Crystal record: Li2ReBr2Cl4 (P-1)

This crystal was derived from Li2OsCl6 (R-3; itself a constructed crystal) by replacing Os by Re, then replacing 33.3% of the Cl by Br in an ordered pattern.

How was it computed?
Structure relaxed by r2SCAN+rVV10 in a DFT program. Also run on that structure: the hybrid HSE06. Relaxed separately: rVV10.

Computing times, on virtual CPUs of a shared AMD EPYC server
Method | k-points | One run
r2SCAN+rVV10 | 5×5×5 | 80 s on 2 CPUs
rVV10 | 5×5×5 | 89 s on 1 CPU
HSE06 | 3×3×3 | 87 s on 1 CPU
One run is the wall time to compute the 9-atom cell from scratch, at fixed geometry with those k-points, plus any analysis of its bands, orbitals and charges, which differs between methods.

Spin-orbit coupling is left out of the properties listed below, though the crystal holds Re. The formation energy's elemental references include the Br2 molecule. Bulk Li2ReBr2Cl4 was computed with parallel spins. At its relaxed geometry under rVV10, the lower of two antiparallel starts ends about 20 meV per magnetic atom lower, so the moment, gap and stability given are not the ground state's.

What does the calculation predict?
Property | Method and value
Band gap (eV) | r2SCAN+rVV10 gives 1.58, HSE06 gives 2.57, rVV10 gives 0.83
Formation energy (eV/atom) | r2SCAN+rVV10 gives −1.398, rVV10 gives −1.294
Spin moment per atom (μB) | r2SCAN+rVV10 gives 0.33, HSE06 gives 0.33, rVV10 gives 0.33
Volume per atom (Å³) | r2SCAN+rVV10 gives 22.79, rVV10 gives 22.95

In r2SCAN+rVV10 the valence edge is mainly Br p and Re d; the conduction edge is mainly Re d.

What is known of its stability?
At 0 K, r2SCAN+rVV10 finds no imaginary vibration at the zone centre. Its r2SCAN+rVV10 energy of mixing from Li2ReCl6 and Li2ReBr6 in the R-3 structure is +3 meV/atom.

Where are the atoms?
Triclinic, P-1 (No. 2), with a = 6.286 Å, b = 6.316 Å, c = 6.823 Å, α = 63.9°, β = 66.0°, γ = 60.4°
Li 2i (0.326, 0.327, 0.002)
Br 2i (0.248, 0.598, 0.256)
Cl 2i (0.375, 0.073, 0.776), 2i (0.934, 0.237, 0.224)
Re 1a (0, 0, 0)